Relaxed structures: R-3m KNdTe2(0001) on P2/c ScTaO4(010)

4 cells of KNdTe2(0001) on 3 of ScTaO4(010), with [11-20] along [100]; the film is strained by +4.7% and −3.9% in the plane and −0.1% along its normal. The learned potential PET-MAD placed the film on the substrate, for up to three pairs of terminations. DFT then relaxed up to 6 Å on each side of the interface, with the rest of the substrate held and the rest of the film rigid, and the same atoms of each slab alone.

The interface (12 K, 12 Nd, 96 O, 24 Sc, 24 Ta and 24 Te atoms), relaxed in r2SCAN+rVV10:
192
Lattice="4.8034 0 0 0.3896 15.3203 0 0 0 61.44" pbc="T T F"
O 3.561 0.28 6.916
O 1.292 2.287 6.915
O 3.691 5.387 6.916
O 1.422 7.393 6.915
O 3.821 10.493 6.916
O 1.552 12.5 6.915
Sc 4.893 3.837 7.525
Sc 5.023 8.944 7.525
Sc 5.153 14.051 7.525
Ta 2.425 1.281 8.003
Ta 2.554 6.388 8.003
Ta 2.684 11.495 8.003
O 3.543 2.829 8.536
O 1.44 4.843 8.54
O 3.673 7.936 8.536
O 1.57 9.949 8.54
O 3.803 13.043 8.536
O 1.7 15.056 8.54
O 3.469 0.292 9.689
O 1.389 2.269 9.687
O 3.599 5.398 9.689
O 1.519 7.376 9.687
O 3.729 10.505 9.689
O 1.649 12.482 9.687
Ta 2.499 3.832 10.148
Ta 2.629 8.938 10.148
Ta 2.759 14.045 10.148
Sc 0.033 1.276 10.907
Sc 0.163 6.382 10.907
Sc 0.293 11.489 10.907
O 3.742 3.024 11.304
O 1.253 4.637 11.305
O 3.872 8.131 11.304
O 1.383 9.744 11.305
O 4.002 13.238 11.304
O 1.513 14.85 11.305
O 3.681 0.482 12.581
O 1.187 2.072 12.581
O 3.811 5.589 12.581
O 1.317 7.178 12.581
O 3.941 10.695 12.581
O 1.447 12.285 12.581
Sc 0.097 3.83 12.937
Sc 0.227 8.937 12.937
Sc 0.357 14.044 12.937
Ta 2.434 1.277 13.761
Ta 2.564 6.383 13.761
Ta 2.694 11.49 13.761
O 3.522 2.881 14.17
O 1.476 4.779 14.17
O 3.652 7.988 14.17
O 1.605 9.886 14.17
O 3.782 13.095 14.17
O 1.735 14.993 14.17
O 3.458 0.328 15.367
O 1.411 2.226 15.367
O 3.587 5.434 15.367
O 1.541 7.333 15.367
O 3.717 10.541 15.367
O 1.67 12.439 15.367
Ta 2.499 3.83 15.776
Ta 2.629 8.937 15.776
Ta 2.759 14.044 15.776
Sc 0.032 1.277 16.6
Sc 0.162 6.383 16.6
Sc 0.292 11.49 16.6
O 3.746 3.035 16.956
O 1.252 4.625 16.956
O 3.876 8.142 16.956
O 1.382 9.732 16.956
O 4.006 13.249 16.956
O 1.512 14.838 16.956
O 3.681 0.482 18.257
O 1.187 2.072 18.257
O 3.811 5.589 18.257
O 1.317 7.178 18.257
O 3.941 10.695 18.257
O 1.447 12.285 18.257
Sc 0.097 3.83 18.612
Sc 0.227 8.937 18.612
Sc 0.357 14.044 18.612
Ta 2.434 1.277 19.437
Ta 2.564 6.383 19.437
Ta 2.694 11.49 19.437
O 3.522 2.881 19.845
O 1.476 4.779 19.845
O 3.652 7.988 19.845
O 1.605 9.886 19.845
O 3.782 13.095 19.845
O 1.735 14.993 19.845
O 3.458 0.328 21.042
O 1.411 2.226 21.042
O 3.587 5.434 21.042
O 1.541 7.333 21.042
O 3.717 10.541 21.042
O 1.67 12.439 21.042
Ta 2.499 3.83 21.451
Ta 2.629 8.937 21.451
Ta 2.759 14.044 21.451
Sc 0.032 1.277 22.276
Sc 0.162 6.383 22.276
Sc 0.292 11.49 22.276
O 3.746 3.035 22.631
O 1.252 4.625 22.631
O 3.876 8.142 22.631
O 1.382 9.732 22.631
O 4.006 13.249 22.631
O 1.512 14.838 22.631
O 3.697 0.482 23.942
O 1.195 2.072 23.938
O 3.799 5.584 23.931
O 1.3 7.183 23.932
O 3.932 10.684 23.896
O 1.46 12.302 23.898
Sc 4.896 3.828 24.298
Sc 5.013 8.941 24.305
Sc 0.379 14.045 24.306
Ta 2.44 1.274 25.101
Ta 2.555 6.388 25.09
Ta 2.698 11.496 25.064
O 3.511 2.88 25.522
O 1.459 4.797 25.521
O 3.607 7.983 25.508
O 1.543 9.96 25.532
O 3.857 13.028 25.539
O 1.791 14.989 25.514
O 3.726 10.465 26.639
O 1.677 12.517 26.649
O 3.534 0.301 26.746
O 1.364 2.235 26.736
O 3.604 5.429 26.728
O 1.466 7.378 26.722
Ta 2.481 3.834 27.172
Ta 2.595 8.941 27.208
Ta 2.799 14.049 27.22
Sc 0.294 11.492 27.591
Sc 4.946 6.4 27.821
Sc 0.042 1.277 27.873
O 3.609 2.886 28.317
O 1.349 4.787 28.315
O 3.754 7.99 28.289
O 1.52 10.014 28.303
O 3.882 12.974 28.31
O 1.639 14.998 28.3
K 2.667 11.49 30.582
K 2.474 3.814 30.68
Te 0.069 2.546 32.504
Te 2.564 6.526 32.485
Te 5.058 10.261 32.51
Te 2.757 14.179 32.505
Nd 0.145 5.271 34.232
Nd 0.341 12.935 34.228
Nd 2.448 1.387 34.309
Nd 2.643 9.083 34.294
Te 0.033 0.21 36.027
Te 2.532 4.04 36.027
Te 0.227 7.87 36.027
Te 2.727 11.701 36.027
K 0.086 2.726 38.311
K 2.585 6.556 38.311
K 0.281 10.386 38.311
K 2.78 14.216 38.311
Te 2.445 1.41 40.596
Te 0.14 5.24 40.596
Te 2.639 9.07 40.596
Te 0.335 12.901 40.596
Nd 0.022 0.173 42.362
Nd 2.522 4.003 42.362
Nd 0.217 7.833 42.362
Nd 2.716 11.663 42.362
Te 0.098 2.764 44.133
Te 2.597 6.594 44.133
Te 0.292 10.424 44.133
Te 2.791 14.254 44.133
K 2.455 1.449 46.416
K 0.151 5.279 46.416
K 2.65 9.109 46.416
K 0.346 12.939 46.416
Te 0.011 0.134 48.701
Te 2.51 3.964 48.701
Te 0.205 7.794 48.701
Te 2.704 11.624 48.701
Nd 0.097 2.73 50.519
Nd 2.596 6.594 50.498
Nd 0.292 10.39 50.519
Nd 2.791 14.255 50.498
Te 2.491 1.492 52.32
Te 0.179 5.392 52.334
Te 2.686 9.152 52.32
Te 0.373 13.052 52.334
K 2.577 4.16 54.258
K 2.772 11.82 54.258

The strained slab of R-3m KNdTe2(0001) alone (12 K, 12 Nd and 24 Te atoms), relaxed in r2SCAN+rVV10:
48
Lattice="4.8034 0 0 0.3896 15.3203 0 0 0 38.4" pbc="T T F"
K 2.451 3.845 7.441
K 2.646 11.506 7.441
Te 4.85 2.614 9.342
Te 2.544 6.532 9.333
Te 5.044 10.274 9.342
Te 2.739 14.192 9.333
Nd 2.43 1.423 11.135
Nd 4.931 5.294 11.077
Nd 2.625 9.084 11.135
Nd 5.126 12.954 11.077
Te 0.015 0.23 12.866
Te 2.514 4.06 12.866
Te 0.209 7.89 12.866
Te 2.708 11.721 12.866
K 4.872 2.746 15.149
K 2.567 6.576 15.149
K 5.066 10.406 15.149
K 2.762 14.236 15.149
Te 2.427 1.43 17.434
Te 4.926 5.26 17.434
Te 2.621 9.091 17.434
Te 5.121 12.921 17.434
Nd 0.004 0.193 19.2
Nd 2.504 4.023 19.2
Nd 0.199 7.853 19.2
Nd 2.698 11.684 19.2
Te 0.079 2.784 20.971
Te 2.579 6.614 20.971
Te 0.274 10.444 20.971
Te 2.773 14.274 20.971
K 2.438 1.469 23.254
K 4.937 5.299 23.254
K 2.632 9.129 23.254
K 5.131 12.959 23.254
Te 4.796 0.154 25.539
Te 2.492 3.984 25.539
Te 4.991 7.814 25.539
Te 2.687 11.644 25.539
Nd 2.578 6.614 27.336
Nd 2.773 14.274 27.336
Nd 0.079 2.75 27.357
Nd 0.274 10.41 27.357
Te 2.473 1.512 29.158
Te 0.161 5.412 29.172
Te 2.667 9.172 29.158
Te 0.355 13.072 29.172
K 2.559 4.18 31.097
K 2.754 11.84 31.097
